Relaxed crystal structures

MnV2O4 (I41/a), relaxed in r2SCAN+U:
{"group": "I4_1/a", "origin": 2, "cell": {"a": 6.107, "c": 8.327}, "sites": [["Mn", "4a", 0, 0.25, 0.125], ["V", "8d", 0, 0, 0.5], ["O", "16f", 0.0083, 0.5287, 0.2599]]}

Na2MnO4 (Cmcm), relaxed in r2SCAN+U:
{"group": "Cmcm", "cell": {"a": 5.808, "b": 9.113, "c": 7.11}, "sites": [["Na", "4b", 0, 0.5, 0], ["Na", "4c", 0, 0.1843, 0.25], ["Mn", "4c", 0, 0.8525, 0.25], ["O", "8g", 0.2312, 0.9578, 0.25], ["O", "8f", 0, 0.751, 0.0618]]}

K2MnO4 (C2/m), relaxed in r2SCAN+U:
{"group": "C2/m", "cell": {"a": 12.029, "b": 5.771, "c": 7.37, "beta": 115.19}, "sites": [["K", "4i", 0.5203, 0, 0.2441], ["K", "4i", 0.8429, 0, 0.2508], ["Mn", "4i", 0.1758, 0, 0.2188], ["O", "4i", 0.325, 0, 0.3598], ["O", "4i", 0.0942, 0, 0.3497], ["O", "8j", 0.142, 0.232, 0.0773]]}

LaMnO3 (Pnma), relaxed in r2SCAN+U:
{"group": "Pnma", "cell": {"a": 5.565, "b": 7.85, "c": 5.554}, "sites": [["La", "4c", 0.0297, 0.25, 0.9934], ["Mn", "4b", 0, 0, 0.5], ["O", "4c", 0.4873, 0.25, 0.0727], ["O", "8d", 0.2816, 0.039, 0.7215]]}

MnVO3 (P-1), relaxed in r2SCAN+U:
{"group": "P-1", "cell": {"a": 5.52, "b": 5.518, "c": 5.619, "alpha": 53.55, "beta": 55.37, "gamma": 55.18}, "sites": [["Mn", "2i", 0.3647, 0.3622, 0.3564], ["V", "2i", 0.161, 0.1444, 0.1475], ["O", "2i", 0.5641, 0.9462, 0.2178], ["O", "2i", 0.2152, 0.5482, 0.9725], ["O", "2i", 0.9453, 0.2076, 0.5747]]}

Cs2MnO4 (P-1), relaxed in r2SCAN+U:
{"group": "P-1", "cell": {"a": 6.195, "b": 7.328, "c": 8.247, "alpha": 64.63, "beta": 68.51, "gamma": 65.52}, "sites": [["Cs", "2i", 0.039, 0.1725, 0.2409], ["Cs", "2i", 0.3517, 0.5442, 0.2484], ["Mn", "2i", 0.3145, 0.1608, 0.7147], ["O", "2i", 0.1381, 0.2059, 0.585], ["O", "2i", 0.1778, 0.3306, 0.8298], ["O", "2i", 0.3625, 0.914, 0.8528], ["O", "2i", 0.4278, 0.7932, 0.4148]]}
